Relaxed surfaces of GaFe7Co4 (P4/mmm)

Miller indices refer to the conventional cell with roughly a = 4.0 Å, c = 8.6 Å. A slab's termination, or an adsorbate's site, needn't be the most stable one. Unless it was free, the lattice is the bulk crystal's, which may come from another functional.

A (001) slab (8 Co, 14 Fe and 2 Ga atoms, net moment 52.3 μB), relaxed in r2SCAN with the first 12 atoms held:
24
Lattice="4.0064 0 0 0 4.0064 0 0 0 29.9091" pbc="T T F"
Fe 0 0 11.397
Fe 2.003 2.003 11.375
Co 2.003 0 12.757
Co 0 2.003 12.757
Ga 0 0 14.222
Fe 2.003 2.003 14.222
Co 2.003 0 15.687
Co 0 2.003 15.687
Fe 0 0 17.047
Fe 2.003 2.003 17.069
Fe 2.003 0 18.531
Fe 0 2.003 18.531
Co 2.003 0 7.1
Co 0 2.003 7.1
Fe 0 0 8.38
Fe 2.003 2.003 8.381
Fe 2.003 0 9.91
Fe 0 2.003 9.91
Fe 0 0 19.995
Fe 2.003 2.003 19.97
Co 2.003 0 21.407
Co 0 2.003 21.407
Fe 2.003 2.003 22.736
Ga 0 0 22.87

A (100) slab (12 Co, 21 Fe and 3 Ga atoms, net moment 78 μB), relaxed in r2SCAN with the first 12 atoms held:
36
Lattice="4.0064 0 0 0 8.6171 0 0 0 24.156" pbc="T T F"
Fe 2.003 0 11.076
Co 0 1.465 11.076
Fe 2.003 2.847 11.076
Fe 0 4.309 11.076
Fe 2.003 5.77 11.076
Co 0 7.152 11.076
Ga 0 0 13.08
Co 2.003 1.465 13.08
Fe 0 2.825 13.08
Fe 2.003 4.309 13.08
Fe 0 5.792 13.08
Co 2.003 7.152 13.08
Fe 0 4.309 6.991
Fe 2.003 0 7.146
Co 0 1.457 7.091
Fe 2.003 2.837 7.095
Fe 2.003 5.78 7.095
Co 0 7.16 7.091
Ga 0 0 9.087
Co 2.003 1.469 9.077
Fe 0 2.836 9.052
Fe 2.003 4.309 9.054
Fe 0 5.781 9.052
Co 2.003 7.148 9.077
Fe 2.003 0 15.061
Co 0 1.454 15.091
Fe 2.003 2.845 15.091
Fe 0 4.309 15.108
Fe 2.003 5.772 15.091
Co 0 7.163 15.091
Co 2.003 1.441 17.002
Co 2.003 7.176 17.002
Fe 0 2.79 17.059
Fe 2.003 4.309 17.068
Fe 0 5.827 17.059
Ga 0 0 17.217

A (113) slab (24 Co, 42 Fe and 6 Ga atoms, net moment 156.2 μB), relaxed in r2SCAN:
72
Lattice="5.6659 0 0 2.833 12.1031 0 0 0 24.2913" pbc="T T F"
Ga 5.666 6.137 6.978
Fe 1.423 0.085 7.078
Fe 4.243 0.085 7.078
Fe 5.666 2.129 7.141
Co 1.381 4.094 7.148
Co 4.285 4.094 7.148
Fe 2.833 10.129 7.13
Fe 5.666 10.141 7.12
Fe 2.833 2.177 7.184
Fe 2.833 6.129 7.187
Co 4.245 8.175 7.157
Co 7.087 8.175 7.157
Fe 2.833 0.136 9.121
Fe 5.666 0.15 9.137
Co 1.415 2.107 9.105
Co 4.251 2.107 9.105
Ga 2.833 4.145 9.14
Fe 5.666 4.153 9.127
Co 4.26 6.184 9.138
Co 7.072 6.184 9.138
Fe 5.666 8.145 9.084
Fe 2.833 8.166 9.09
Fe 4.253 10.206 9.11
Fe 7.079 10.206 9.11
Co 1.415 0.122 11.109
Co 4.251 0.122 11.109
Fe 2.833 2.156 11.147
Ga 5.666 2.158 11.147
Fe 2.833 6.159 11.107
Fe 5.666 6.171 11.128
Fe 4.249 8.207 11.136
Fe 7.083 8.207 11.136
Fe 2.833 10.245 11.146
Co 1.417 4.192 11.17
Co 4.249 4.192 11.17
Fe 5.666 10.262 11.16
Ga 2.833 0.165 13.144
Fe 5.666 0.167 13.144
Fe 2.833 4.182 13.145
Fe 5.666 4.165 13.131
Co 4.249 10.234 13.121
Co 7.083 10.234 13.121
Co 1.418 2.202 13.182
Co 4.248 2.202 13.182
Fe 4.249 6.22 13.155
Fe 7.083 6.22 13.155
Fe 2.833 8.268 13.185
Fe 5.666 8.256 13.163
Co 1.418 0.217 15.186
Co 4.248 0.217 15.186
Fe 2.833 2.174 15.155
Fe 5.666 2.187 15.17
Fe 1.413 4.221 15.182
Fe 4.253 4.221 15.182
Fe 2.833 6.261 15.201
Fe 5.666 6.282 15.207
Co 4.26 8.243 15.154
Co 7.072 8.243 15.154
Ga 2.833 10.281 15.151
Fe 5.666 10.274 15.164
Fe 5.666 0.147 17.107
Co 4.245 6.252 17.134
Co 7.087 6.252 17.134
Fe 2.833 8.298 17.104
Co 4.285 10.332 17.144
Co 7.047 10.332 17.144
Fe 2.833 0.194 17.15
Fe 1.41 2.238 17.213
Fe 4.256 2.238 17.213
Fe 2.833 4.298 17.161
Fe 5.666 4.286 17.171
Ga 5.666 8.289 17.313

A (112) slab (20 Co, 35 Fe and 5 Ga atoms, net moment 131.5 μB), relaxed in r2SCAN with the first 24 atoms held:
60
Lattice="5.6659 0 0 0 10.3129 0 0 0 25.607" pbc="T T F"
Fe 0 5.644 10.621
Ga 2.833 5.644 10.621
Co 1.416 3.641 10.999
Co 4.249 3.641 10.999
Fe 0 1.727 11.436
Fe 2.833 1.708 11.423
Fe 1.416 10.022 11.804
Fe 4.249 10.022 11.804
Fe 0 8.023 12.185
Fe 2.833 8.004 12.173
Co 1.416 6.09 12.609
Co 4.249 6.09 12.609
Ga 0 4.087 12.988
Fe 2.833 4.087 12.988
Co 1.416 2.085 13.366
Co 4.249 2.085 13.366
Fe 0 0.152 13.791
Fe 2.833 0.17 13.803
Fe 1.416 8.466 14.171
Fe 4.249 8.466 14.171
Fe 0 6.448 14.54
Fe 2.833 6.466 14.552
Co 1.416 4.533 14.976
Co 4.249 4.533 14.976
Fe 1.419 2.953 7.174
Fe 4.247 2.953 7.174
Fe 0 0.894 7.489
Fe 2.833 0.881 7.501
Co 1.422 9.251 7.893
Co 4.244 9.251 7.893
Ga 0 7.216 8.12
Fe 2.833 7.211 8.319
Co 1.348 5.183 8.584
Co 4.318 5.183 8.584
Fe 0 3.269 9.079
Fe 2.833 3.325 9.091
Fe 1.416 1.285 9.439
Fe 4.25 1.285 9.439
Fe 0 9.572 9.795
Fe 2.833 9.591 9.797
Co 1.408 7.649 10.22
Co 4.258 7.649 10.22
Ga 2.833 2.533 15.346
Fe 0 2.528 15.357
Co 1.407 0.53 15.741
Co 4.259 0.53 15.741
Fe 0 8.923 16.15
Fe 2.833 8.905 16.151
Fe 1.413 6.89 16.532
Fe 4.253 6.89 16.532
Fe 2.833 4.841 16.941
Fe 0 4.887 16.973
Co 1.376 2.95 17.282
Co 4.29 2.95 17.282
Fe 2.833 0.959 17.654
Ga 0 0.981 17.848
Co 1.416 9.246 18.053
Co 4.25 9.246 18.053
Fe 0 7.331 18.401
Fe 2.833 7.356 18.395

A (201) slab (24 Co, 42 Fe and 6 Ga atoms, net moment 157.5 μB), relaxed in r2SCAN with the first 28 atoms held:
72
Lattice="4.0064 0 0 0 17.6937 0 0 0 25.5162" pbc="T T F"
Fe 0 1.845 10.636
Fe 2.003 10.713 10.641
Fe 2.003 3.289 10.972
Fe 0 12.136 10.972
Fe 0 4.734 11.308
Fe 2.003 13.56 11.303
Co 2.003 6.059 11.616
Co 0 14.906 11.616
Ga 0 7.486 11.948
Fe 2.003 16.333 11.948
Co 0 0.066 12.28
Co 2.003 8.913 12.28
Fe 2.003 1.413 12.593
Fe 0 10.238 12.588
Fe 0 2.836 12.924
Fe 2.003 11.683 12.924
Fe 2.003 4.259 13.254
Fe 0 13.128 13.259
Co 0 5.605 13.567
Co 2.003 14.452 13.567
Fe 2.003 7.033 13.899
Ga 0 15.879 13.899
Co 0 8.46 14.231
Co 2.003 17.306 14.231
Fe 0 0.937 14.539
Fe 2.003 9.806 14.544
Fe 2.003 2.382 14.875
Fe 0 11.229 14.875
Fe 2.003 4.198 7.228
Fe 0 13.042 7.234
Fe 2.003 14.634 7.388
Fe 0 5.81 7.454
Co 2.003 7.029 7.824
Co 0 15.862 7.778
Ga 0 8.482 7.909
Fe 2.003 17.26 8.123
Co 0 0.974 8.38
Co 2.003 9.81 8.461
Fe 2.003 2.262 8.743
Fe 0 11.079 8.741
Fe 0 3.72 8.849
Fe 2.003 12.558 8.839
Fe 2.003 5.17 9.351
Fe 0 14.028 9.352
Co 0 6.535 9.662
Co 2.003 15.361 9.666
Fe 2.003 7.948 10.026
Ga 0 16.793 10.025
Co 2.003 0.509 10.347
Co 0 9.346 10.337
Fe 0 3.811 15.22
Fe 2.003 12.652 15.207
Co 2.003 5.137 15.512
Co 0 14.003 15.527
Ga 0 6.579 15.81
Fe 2.003 15.433 15.813
Co 2.003 8.01 16.18
Co 0 16.845 16.175
Fe 2.003 0.547 16.589
Fe 0 9.375 16.574
Fe 0 1.952 16.825
Fe 2.003 10.81 16.81
Fe 2.003 3.361 17.196
Fe 0 12.255 17.154
Co 0 4.698 17.43
Co 2.003 13.568 17.383
Fe 2.003 6.105 17.706
Ga 0 14.897 17.928
Co 2.003 16.322 17.987
Co 0 7.479 18.069
Fe 2.003 8.831 18.338
Fe 0 17.654 18.311
